Relaxed crystal structures

Y2Si3O3N4 (P-421m), relaxed in HSE06:
{"group": "P-42_1m", "cell": {"a": 7.58, "c": 4.9}, "sites": [["Y", "4e", 0.1707, 0.6707, 0.4967], ["Si", "2a", 0, 0, 0], ["Si", "4e", 0.3552, 0.8552, 0.0549], ["O", "2c", 0, 0.5, 0.8158], ["O", "4e", 0.3686, 0.8686, 0.7223], ["N", "8f", 0.0768, 0.1677, 0.7926]]}

Bi4Si3O12 (I-43d), relaxed in HSE06:
{"group": "I-43d", "cell": {"a": 10.358}, "sites": [["Bi", "16c", 0.087, 0.087, 0.087], ["Si", "12a", 0.375, 0, 0.25], ["O", "48e", 0.0382, 0.1168, 0.69]]}

ZrSi2O6 (C2/c), relaxed in HSE06:
{"group": "C2/c", "cell": {"a": 9.918, "b": 9.19, "c": 5.384, "beta": 109.13}, "sites": [["Zr", "4e", 0, 0.1178, 0.25], ["Si", "8f", 0.2021, 0.4209, 0.2469], ["O", "8f", 0.1222, 0.0636, 0.6391], ["O", "8f", 0.1443, 0.256, 0.2169], ["O", "8f", 0.1461, 0.4985, 0.9626]]}

ZrSi2O6 (C2/c), relaxed in HSE06:
{"group": "C2/c", "cell": {"a": 12.255, "b": 8.655, "c": 10.259, "beta": 118.05}, "sites": [["Zr", "4e", 0, 0.0394, 0.25], ["Zr", "4d", 0.25, 0.25, 0.5], ["Si", "8f", 0.0053, 0.2682, 0.9726], ["Si", "8f", 0.1935, 0.4833, 0.1919], ["O", "8f", 0.055, 0.2303, 0.417], ["O", "8f", 0.196, 0.0719, 0.329], ["O", "8f", 0.0182, 0.1125, 0.8977], ["O", "8f", 0.2347, 0.4093, 0.35], ["O", "8f", 0.1381, 0.3498, 0.066], ["O", "8f", 0.9113, 0.3849, 0.8464]]}
